Relaxed structures: Zn(0001) on MgO(110) (rock salt structure)

The metal film is strained to fit the substrate, and the learned potential PET-MAD placed it. DFT then relaxed the substrate's upper half and the film's two nearest planes, with the rest of the film rigid.

The interface (36 Mg, 36 O and 48 Zn atoms), relaxed in r2SCAN+rVV10:
120
Lattice="2.9665 4.1952 0 -11.8659 8.3904 0 0 0 27.8045" pbc="T T F"
O -2.969 2.1 5.5
O -0.003 2.1 5.5
O -8.902 6.295 5.5
O -5.936 6.295 5.5
O -2.969 6.295 5.5
O -8.902 10.49 5.5
Mg -2.969 4.195 5.569
Mg -0.003 4.195 5.569
Mg 2.964 4.195 5.569
Mg -8.902 8.39 5.569
Mg -5.935 8.39 5.569
Mg -2.969 8.39 5.569
Mg -1.484 2.097 6.871
Mg 1.482 2.097 6.871
O -4.452 4.196 6.916
O -1.485 4.196 6.916
O 1.481 4.196 6.916
Mg -7.417 6.293 6.871
Mg -4.451 6.293 6.871
Mg -1.484 6.293 6.871
O -10.384 8.391 6.916
O -7.418 8.391 6.916
O -4.452 8.391 6.916
Mg -7.417 10.488 6.871
Mg 0 0 8.44
O -2.967 2.098 8.44
O 0 2.098 8.44
Mg -5.933 4.195 8.44
Mg -2.967 4.195 8.44
Mg 0 4.195 8.44
O -8.899 6.293 8.44
O -5.933 6.293 8.44
O -2.967 6.293 8.44
Mg -8.899 8.39 8.44
Mg -5.933 8.39 8.44
O -8.899 10.488 8.44
Mg -1.482 2.101 9.887
Mg 1.483 2.097 9.885
O -4.447 4.197 9.901
O -1.48 4.198 9.898
O 1.486 4.195 9.896
Mg -7.414 6.288 9.888
Mg -4.447 6.293 9.89
Mg -1.481 6.296 9.89
O -10.382 8.387 9.897
O -7.417 8.386 9.898
O -4.449 8.389 9.901
Mg -7.415 10.483 9.885
O -2.958 2.103 11.416
O 0.006 2.096 11.412
Mg -5.924 4.196 11.427
Mg -2.956 4.203 11.424
Mg 0.007 4.2 11.415
O -5.93 6.291 11.418
O -2.959 6.299 11.421
Mg -8.902 8.381 11.411
Mg -5.932 8.382 11.42
O -8.898 10.48 11.411
O -5.934 10.479 11.413
Mg -8.898 12.583 11.409
Mg -1.474 2.107 12.81
O -4.433 4.204 12.796
O -1.462 4.201 12.784
O 1.496 4.19 12.777
Mg -7.416 6.277 12.813
Mg -4.445 6.295 12.822
Mg -1.472 6.306 12.82
O -10.386 8.38 12.78
O -7.428 8.381 12.783
O -4.45 8.389 12.792
Mg -10.379 10.485 12.802
Mg -7.415 10.471 12.804
Zn -1.375 4.24 14.819
Zn 1.492 4.186 14.796
Zn -4.322 4.252 14.837
Zn -7.516 8.343 14.797
Zn -10.468 8.353 14.787
Zn -4.45 8.38 14.826
Zn -2.827 2.118 15.411
Zn 0.037 2.079 15.436
Zn -5.969 6.312 15.414
Zn -2.842 6.348 15.424
Zn -6.048 10.446 15.429
Zn -8.96 10.442 15.464
Zn -0.001 0.09 17.298
Zn -9.067 8.246 17.278
Zn 0.218 4.579 17.4
Zn -6.345 7.941 17.434
Zn -4.04 2.91 17.53
Zn -2.445 4.916 17.52
Zn -3.708 7.524 17.545
Zn 1.49 2.206 17.63
Zn -1.294 2.529 17.598
Zn -5.061 5.343 17.582
Zn -7.713 5.766 17.58
Zn -7.533 10.317 17.629
Zn 0.149 1.633 19.773
Zn -2.57 1.983 19.773
Zn 1.632 3.731 19.773
Zn -1.087 4.08 19.773
Zn -3.806 4.43 19.773
Zn -6.525 4.78 19.773
Zn -2.323 6.528 19.773
Zn -5.042 6.877 19.773
Zn -7.761 7.227 19.773
Zn -10.481 7.576 19.773
Zn -6.278 9.324 19.773
Zn -8.997 9.674 19.773
Zn 0.067 0.118 22.144
Zn 1.55 2.216 22.144
Zn -1.169 2.565 22.144
Zn -3.888 2.915 22.144
Zn 0.314 4.663 22.144
Zn -2.405 5.013 22.144
Zn -5.125 5.362 22.144
Zn -7.844 5.712 22.144
Zn -3.641 7.46 22.144
Zn -6.361 7.809 22.144
Zn -9.08 8.159 22.144
Zn -7.597 10.257 22.144

The strained film alone (48 Zn atoms), relaxed in r2SCAN+rVV10:
48
Lattice="2.9665 4.1952 0 -11.8659 8.3904 0 0 0 27.8045" pbc="T T F"
Zn 0.177 1.607 15.174
Zn -2.537 1.964 15.19
Zn 1.651 3.713 15.161
Zn -1.057 4.069 15.184
Zn -3.772 4.419 15.2
Zn -6.528 4.753 15.169
Zn -2.291 6.515 15.167
Zn -5.035 6.846 15.197
Zn -7.742 7.224 15.17
Zn -10.44 7.553 15.169
Zn -6.233 9.311 15.183
Zn -8.971 9.666 15.176
Zn 0.04 0.126 17.522
Zn 1.524 2.222 17.521
Zn -1.19 2.576 17.52
Zn -3.916 2.938 17.512
Zn 0.295 4.674 17.53
Zn -2.418 5.026 17.53
Zn -5.139 5.398 17.511
Zn -7.868 5.745 17.524
Zn -3.656 7.497 17.529
Zn -6.373 7.843 17.523
Zn -9.1 8.177 17.546
Zn -7.624 10.274 17.513
Zn 0.149 1.633 19.773
Zn -2.57 1.983 19.773
Zn 1.632 3.731 19.773
Zn -1.087 4.08 19.773
Zn -3.806 4.43 19.773
Zn -6.525 4.78 19.773
Zn -2.323 6.528 19.773
Zn -5.042 6.877 19.773
Zn -7.761 7.227 19.773
Zn -10.481 7.576 19.773
Zn -6.278 9.324 19.773
Zn -8.997 9.674 19.773
Zn 0.067 0.118 22.144
Zn 1.55 2.216 22.144
Zn -1.169 2.565 22.144
Zn -3.888 2.915 22.144
Zn 0.314 4.663 22.144
Zn -2.405 5.013 22.144
Zn -5.125 5.362 22.144
Zn -7.844 5.712 22.144
Zn -3.641 7.46 22.144
Zn -6.361 7.809 22.144
Zn -9.08 8.159 22.144
Zn -7.597 10.257 22.144

The substrate's slab alone (36 Mg and 36 O atoms), relaxed in r2SCAN+rVV10:
72
Lattice="2.9665 4.1952 0 -11.8659 8.3904 0 0 0 27.8045" pbc="T T F"
O -2.969 2.1 5.5
O -0.003 2.1 5.5
O -8.902 6.295 5.5
O -5.936 6.295 5.5
O -2.969 6.295 5.5
O -8.902 10.49 5.5
Mg -2.969 4.195 5.569
Mg -0.003 4.195 5.569
Mg 2.964 4.195 5.569
Mg -8.902 8.39 5.569
Mg -5.935 8.39 5.569
Mg -2.969 8.39 5.569
Mg -1.484 2.097 6.871
Mg 1.482 2.097 6.871
O -4.452 4.196 6.916
O -1.485 4.196 6.916
O 1.481 4.196 6.916
Mg -7.417 6.293 6.871
Mg -4.451 6.293 6.871
Mg -1.484 6.293 6.871
O -10.384 8.391 6.916
O -7.418 8.391 6.916
O -4.452 8.391 6.916
Mg -7.417 10.488 6.871
Mg 0 0 8.44
O -2.967 2.098 8.44
O 0 2.098 8.44
Mg -5.933 4.195 8.44
Mg -2.967 4.195 8.44
Mg 0 4.195 8.44
O -8.899 6.293 8.44
O -5.933 6.293 8.44
O -2.967 6.293 8.44
Mg -8.899 8.39 8.44
Mg -5.933 8.39 8.44
O -8.899 10.488 8.44
Mg -1.484 2.098 9.87
Mg 1.482 2.098 9.87
O -4.451 4.195 9.888
O -1.484 4.195 9.888
O 1.482 4.195 9.888
Mg -7.417 6.293 9.87
Mg -4.451 6.293 9.87
Mg -1.484 6.293 9.87
O -10.384 8.39 9.888
O -7.417 8.39 9.888
O -4.451 8.39 9.888
Mg -7.417 10.488 9.87
O -0.002 2.098 11.402
O -5.934 6.293 11.402
O -2.968 6.293 11.402
O -0.002 6.293 11.402
O -8.901 10.488 11.402
O -5.934 10.488 11.402
Mg -2.968 4.195 11.456
Mg -0.002 4.195 11.456
Mg 2.965 4.195 11.456
Mg -8.901 8.39 11.456
Mg -5.935 8.39 11.456
Mg -2.968 8.39 11.456
Mg -1.485 2.098 12.739
Mg 1.481 2.098 12.739
Mg -7.418 6.293 12.739
Mg -4.452 6.293 12.739
Mg -1.485 6.293 12.739
Mg -7.418 10.488 12.739
O -4.451 4.195 12.82
O -1.485 4.195 12.82
O 1.482 4.195 12.82
O -10.384 8.39 12.82
O -7.418 8.39 12.82
O -4.451 8.39 12.82

The strained film alone (48 Zn atoms), relaxed in r2SCAN+rVV10:
48
Lattice="2.9665 4.1952 0 -11.8659 8.3904 0 0 0 27.8045" pbc="T T F"
Zn -1.409 2.184 15.251
Zn 0.074 4.282 15.251
Zn -2.645 4.631 15.251
Zn -5.365 4.981 15.251
Zn -1.162 6.729 15.251
Zn -3.881 7.078 15.251
Zn -6.601 7.428 15.251
Zn -9.32 7.778 15.251
Zn -5.117 9.526 15.251
Zn -7.837 9.875 15.251
Zn -10.556 10.225 15.251
Zn -9.073 12.322 15.251
Zn -0.047 2.794 17.586
Zn -2.767 3.143 17.586
Zn 1.436 4.891 17.586
Zn -1.283 5.241 17.586
Zn -4.003 5.59 17.586
Zn -6.722 5.94 17.586
Zn -2.519 7.688 17.586
Zn -5.239 8.038 17.586
Zn -7.958 8.387 17.586
Zn -10.677 8.737 17.586
Zn -6.475 10.485 17.586
Zn -9.194 10.834 17.586
Zn 1.3 1.84 19.831
Zn -1.419 2.189 19.831
Zn 2.783 3.937 19.831
Zn 0.064 4.287 19.831
Zn -2.655 4.636 19.831
Zn -5.374 4.986 19.831
Zn -1.172 6.734 19.831
Zn -3.891 7.084 19.831
Zn -6.61 7.433 19.831
Zn -9.33 7.783 19.831
Zn -5.127 9.531 19.831
Zn -7.846 9.88 19.831
Zn -0.018 2.772 22.201
Zn -2.737 3.121 22.201
Zn 1.465 4.869 22.201
Zn -1.254 5.219 22.201
Zn -3.973 5.569 22.201
Zn -6.693 5.918 22.201
Zn -2.49 7.666 22.201
Zn -5.209 8.016 22.201
Zn -7.929 8.365 22.201
Zn -10.648 8.715 22.201
Zn -6.445 10.463 22.201
Zn -9.165 10.813 22.201
